Crystal record: AuSb2F12 (P-1)

The starting structure is a guess, made by putting other elements into another crystal's structure, and relaxing or resizing it with learned potentials.

Structure relaxed by r2SCAN+D3(BJ) in the program VASP. Relaxed separately: rev-vdW-DF2 (VASP).

Computing times, on virtual CPUs of a shared Intel Xeon server
Method | k-points | One run
r2SCAN+D3(BJ) (VASP) | 7×6×4 | not given
r2SCAN+D3(BJ) (GPAW) | 7×6×4 | 8 min on 8 CPUs
rev-vdW-DF2 (VASP) | 7×6×4 | not given
SCAN+rVV10 (VASP) | 7×6×4 | not given
One run is the wall time to compute the 15-atom cell from scratch, at fixed geometry with those k-points, plus any analysis of its bands, orbitals and charges, which differs between methods.

The density of states is a broadened average over interpolated bands, and can be 20% or more from the value at the Fermi level itself.

The crystal is triclinic (P-1). Its primitive cell in extended XYZ format, in Å:
15
Lattice="5.0463 -0.1016 -0.0546 1.8163 4.9955 -0.0614 0.1691 1.9389 8.2961" pbc="T T T"
F 1.175 1.765 2.244
F 5.857 5.067 5.936
F 1.43 2.616 5.157
F 5.601 4.217 3.023
F 1.664 3.308 7.702
F 5.368 3.525 0.478
F 3.091 5.406 7.178
F 3.941 1.427 1.002
F 3.086 4.813 4.462
F 3.946 2.019 3.718
F 3.176 3.79 1.822
F 3.856 3.043 6.358
Sb 2.311 4.049 5.965
Sb 4.721 2.784 2.215
Au 0 0 0

Property | r2SCAN+D3(BJ) | rev-vdW-DF2
Formation energy (eV/atom) | −2.149 | −1.989
Volume per atom (Å³) | 14.07 | 14.73
Density of states within 0.4 eV of E_F (states/eV per atom) | 0.18 | 0.18

It has no band gap in r2SCAN+D3(BJ), and the states at the Fermi level are mainly Au d and F p. The hybrid HSE06+D3(BJ) in the program VASP has no result, as it failed a test of convergence.